Relaxed crystal structures

BaMgIn11 (C2/m), relaxed in r2SCAN+rVV10:
{"group": "C2/m", "cell": {"a": 5.976, "b": 14.096, "c": 8.79, "beta": 108.54}, "sites": [["Ba", "2a", 0, 0, 0], ["Mg", "2d", 0, 0.5, 0.5], ["In", "2c", 0, 0, 0.5], ["In", "4e", 0.25, 0.25, 0], ["In", "8j", 0.114, 0.3906, 0.2272], ["In", "8j", 0.1936, 0.178, 0.3588]]}

LiBaMg11 (C2/m), relaxed in r2SCAN+rVV10:
{"group": "C2/m", "cell": {"a": 5.83, "b": 14.954, "c": 7.957, "beta": 110.23}, "sites": [["Li", "2a", 0, 0, 0], ["Ba", "2d", 0, 0.5, 0.5], ["Mg", "2b", 0, 0.5, 0], ["Mg", "4f", 0.25, 0.25, 0.5], ["Mg", "8j", 0.1062, 0.11, 0.7264], ["Mg", "8j", 0.1732, 0.3218, 0.8571]]}

LiBaPb11 (C2/m), relaxed in r2SCAN+rVV10:
{"group": "C2/m", "cell": {"a": 6.352, "b": 16.084, "c": 8.336, "beta": 108.16}, "sites": [["Li", "2a", 0, 0, 0], ["Ba", "2d", 0, 0.5, 0.5], ["Pb", "2b", 0, 0.5, 0], ["Pb", "4f", 0.25, 0.25, 0.5], ["Pb", "8j", 0.0979, 0.1029, 0.721], ["Pb", "8j", 0.1879, 0.3284, 0.8657]]}

LiBaPb11 (C2/m), no spin, relaxed in r2SCAN+rVV10:
{"group": "C2/m", "cell": {"a": 6.352, "b": 16.084, "c": 8.336, "beta": 108.17}, "sites": [["Ba", "2a", 0, 0, 0], ["Li", "2d", 0, 0.5, 0.5], ["Pb", "2c", 0, 0, 0.5], ["Pb", "4e", 0.25, 0.25, 0], ["Pb", "8j", 0.0979, 0.3971, 0.221], ["Pb", "8j", 0.1879, 0.1716, 0.3657]]}

CsMgTl11 (C2/m), relaxed in r2SCAN+rVV10:
{"group": "C2/m", "cell": {"a": 6.282, "b": 15.601, "c": 8.546, "beta": 109.37}, "sites": [["Cs", "2a", 0, 0, 0], ["Mg", "2d", 0, 0.5, 0.5], ["Tl", "2c", 0, 0, 0.5], ["Tl", "4e", 0.25, 0.25, 0], ["Tl", "8j", 0.1041, 0.3932, 0.2222], ["Tl", "8j", 0.1864, 0.1771, 0.3628]]}

BaMg11Hg (C2/m), relaxed in r2SCAN+rVV10:
{"group": "C2/m", "cell": {"a": 5.813, "b": 14.844, "c": 7.895, "beta": 110.2}, "sites": [["Ba", "2a", 0, 0, 0], ["Mg", "2c", 0, 0, 0.5], ["Mg", "4e", 0.25, 0.25, 0], ["Mg", "8j", 0.1045, 0.3907, 0.2266], ["Mg", "8j", 0.1717, 0.1773, 0.3583], ["Hg", "2d", 0, 0.5, 0.5]]}

BaMg12 (I4/mmm), relaxed in r2SCAN+rVV10:
{"group": "I4/mmm", "cell": {"a": 10.547, "c": 5.928}, "sites": [["Ba", "2a", 0, 0, 0], ["Mg", "8f", 0.25, 0.25, 0.25], ["Mg", "8i", 0.3567, 0, 0], ["Mg", "8j", 0.2778, 0.5, 0]]}

BaMg12 (I4/mmm), relaxed in PBEsol:
{"group": "I4/mmm", "cell": {"a": 10.487, "c": 5.938}, "sites": [["Ba", "2a", 0, 0, 0], ["Mg", "8f", 0.25, 0.25, 0.25], ["Mg", "8i", 0.3558, 0, 0], ["Mg", "8j", 0.2795, 0.5, 0]]}

BaMgPb11 (C2/m), relaxed in r2SCAN+rVV10:
{"group": "C2/m", "cell": {"a": 6.355, "b": 16.276, "c": 8.381, "beta": 108.39}, "sites": [["Ba", "2a", 0, 0, 0], ["Mg", "2d", 0, 0.5, 0.5], ["Pb", "2c", 0, 0, 0.5], ["Pb", "4e", 0.25, 0.25, 0], ["Pb", "8j", 0.0987, 0.3964, 0.2188], ["Pb", "8j", 0.1844, 0.1737, 0.364]]}
